Relaxed surfaces of IrNi6Sb (Fm-3m)

Miller indices refer to the conventional cell with roughly a = 7.3 Å. A slab's termination, or an adsorbate's site, needn't be the most stable one. Unless it was free, the lattice is the bulk crystal's, which may come from another functional.

A (111) slab (3 Ir, 18 Ni and 3 Sb atoms, net moment 12.9 μB), relaxed in r2SCAN with the first 8 atoms held:
24
Lattice="5.1539 0 0 -2.577 4.4634 0 0 0 24.8404" pbc="T T F"
Sb 0 0 11.368
Ni 2.577 0 11.368
Ni -1.288 2.232 11.368
Ni 1.288 2.232 11.368
Ni 0 1.488 13.472
Ir 2.577 1.488 13.472
Ni -1.288 3.72 13.472
Ni 1.288 3.72 13.472
Sb 2.577 1.488 6.804
Ni 0 1.475 7.286
Ni -1.299 3.726 7.286
Ni 1.299 3.726 7.286
Ni 1.321 0.763 9.249
Ni 3.833 0.763 9.249
Ni 2.577 2.938 9.249
Ir 0 2.976 9.274
Ni 1.293 0.747 15.553
Ni 3.861 0.747 15.553
Sb 0 2.976 15.622
Ni 2.577 2.97 15.553
Ir 0 0 17.586
Ni 2.577 0.059 17.672
Ni 1.34 2.202 17.672
Ni 3.814 2.202 17.672

A (331) slab (7 Ir, 42 Ni and 7 Sb atoms, net moment 30.6 μB), relaxed in r2SCAN with the first 24 atoms held:
56
Lattice="5.1539 0 0 2.577 11.2327 0 0 0 26.8611" pbc="T T F"
Ni 2.577 4.73 11.34
Sb 5.154 4.73 11.34
Ni 3.865 10.346 11.34
Ni 6.442 10.346 11.34
Ni 2.577 1.182 12.176
Ir 5.154 1.182 12.176
Ni 3.865 6.799 12.176
Ni 6.442 6.799 12.176
Ni 1.288 3.252 13.013
Ni 3.865 3.252 13.013
Sb 2.577 8.868 13.013
Ni 5.154 8.868 13.013
Ir 2.577 5.321 13.849
Ni 5.154 5.321 13.849
Ni 3.865 10.937 13.849
Ni 6.442 10.937 13.849
Sb 2.577 1.774 14.685
Ni 5.154 1.774 14.685
Ni 3.865 7.39 14.685
Ni 6.442 7.39 14.685
Ni 1.288 3.843 15.521
Ni 3.865 3.843 15.521
Ni 2.577 9.459 15.521
Ir 5.154 9.459 15.521
Ni 2.577 0.054 7.296
Ir 5.154 0.07 7.388
Ni 1.242 2.137 8.068
Ni 3.912 2.137 8.068
Ni 5.154 4.106 8.844
Ir 2.577 4.115 8.921
Ni 3.815 9.719 8.886
Ni 6.493 9.719 8.886
Sb 2.577 0.574 9.673
Ni 5.154 0.598 9.747
Ni 3.82 6.223 9.676
Ni 6.488 6.223 9.676
Ni 2.577 8.235 10.407
Ir 5.154 8.243 10.435
Ni 1.289 2.657 10.531
Ni 3.865 2.657 10.531
Ni 1.246 0.223 16.338
Ni 3.908 0.223 16.338
Ni 2.577 5.907 16.365
Sb 5.154 5.969 16.686
Ir 5.154 2.308 17.143
Ni 3.828 8.078 17.102
Ni 6.48 8.078 17.102
Ni 2.577 2.283 17.156
Ni 5.154 10.095 17.924
Ni 1.336 4.252 17.98
Ni 3.818 4.252 17.98
Sb 2.577 9.894 18.432
Ni 1.303 0.86 18.728
Ni 3.851 0.86 18.728
Ni 5.154 2.847 19.518
Sb 2.577 2.863 19.849

A (110) slab (4 Ir, 24 Ni and 4 Sb atoms, net moment 17.5 μB), relaxed in r2SCAN with the first 12 atoms held:
32
Lattice="5.1539 0 0 0 7.2887 0 0 0 24.6278" pbc="T T F"
Ni 1.288 1.822 11.025
Ni 3.865 1.822 11.025
Ni 1.288 5.467 11.025
Ni 3.865 5.467 11.025
Ir 0 0 12.314
Ni 2.577 0 12.314
Sb 0 3.644 12.314
Ni 2.577 3.644 12.314
Ni 1.288 1.822 13.602
Ni 3.865 1.822 13.602
Ni 1.288 5.467 13.602
Ni 3.865 5.467 13.602
Ni 2.577 0 7.3
Ir 0 0 7.379
Ni 1.24 1.86 8.498
Ni 3.914 1.86 8.498
Ni 1.24 5.428 8.498
Ni 3.914 5.428 8.498
Ni 0 3.644 9.65
Sb 2.577 0 9.745
Ir 2.577 3.644 9.675
Ni 0 0 9.813
Ir 2.577 3.644 14.85
Ni 0 0 14.911
Ni 0 3.644 14.853
Sb 2.577 0 15.188
Ni 1.242 1.936 16.107
Ni 3.912 1.936 16.107
Ni 1.242 5.353 16.107
Ni 3.912 5.353 16.107
Ni 2.577 3.644 17.295
Sb 0 3.644 17.657

A (211) slab (7 Ir, 42 Ni and 7 Sb atoms, net moment 30.9 μB), relaxed in r2SCAN with the first 24 atoms held:
56
Lattice="5.1539 0 0 0 12.6245 0 0 0 23.9908" pbc="T T F"
Ni 1.288 2.104 10.136
Ni 3.865 2.104 10.136
Ni 1.288 8.416 10.136
Ni 3.865 8.416 10.136
Ir 0 0 10.88
Ni 2.577 0 10.88
Sb 0 6.312 10.88
Ni 2.577 6.312 10.88
Ni 1.288 4.208 11.623
Ni 3.865 4.208 11.623
Ni 1.288 10.52 11.623
Ni 3.865 10.52 11.623
Ni 0 2.104 12.367
Sb 2.577 2.104 12.367
Ni 0 8.416 12.367
Ir 2.577 8.416 12.367
Ni 1.288 0 13.111
Ni 3.865 0 13.111
Ni 1.288 6.312 13.111
Ni 3.865 6.312 13.111
Ir 0 4.208 13.855
Ni 2.577 4.208 13.855
Sb 0 10.52 13.855
Ni 2.577 10.52 13.855
Ni 1.243 10.313 7.281
Ni 3.911 10.313 7.281
Ni 1.261 4.131 7.392
Ni 3.893 4.131 7.392
Sb 0 1.913 7.46
Ni 2.577 2.091 8.03
Ir 0 8.326 8.013
Ni 2.577 8.277 7.953
Ni 1.316 6.279 8.585
Ni 3.838 6.279 8.585
Ni 1.262 0.047 8.673
Ni 3.892 0.047 8.673
Ni 0 4.156 9.43
Ir 2.577 4.213 9.424
Ni 0 10.517 9.387
Sb 2.577 10.574 9.358
Ni 1.25 2.082 14.59
Ni 3.904 2.082 14.59
Ni 1.326 8.329 14.564
Ni 3.828 8.329 14.564
Ir 2.577 0.004 15.333
Ni 0 6.294 15.302
Ni 0 0.062 15.361
Ni 1.277 4.158 15.965
Ni 3.877 4.158 15.965
Sb 2.577 6.32 16.027
Ni 1.316 10.579 16.039
Ni 3.838 10.579 16.039
Ni 2.577 2.165 16.602
Ir 0 8.538 16.638
Ni 2.577 8.688 16.677
Sb 0 2.121 17.003
